Relaxed crystal structures

InAl11O17 (P63/mmc), relaxed in r2SCAN:
{"group": "P6_3/mmc", "cell": {"a": 5.597, "c": 22.855}, "sites": [["In", "2c", "1/3", "2/3", 0.25], ["Al", "2a", 0, 0, 0], ["Al", "4f", "1/3", "2/3", 0.5247], ["Al", "4f", "1/3", "2/3", 0.6752], ["Al", "12k", 0.1673, 0.3346, 0.1053], ["O", "2d", "1/3", "2/3", 0.75], ["O", "4e", 0, 0, 0.1396], ["O", "4f", "1/3", "2/3", 0.0548], ["O", "12k", 0.157, 0.314, 0.5491], ["O", "12k", 0.4985, 0.997, 0.1436]]}
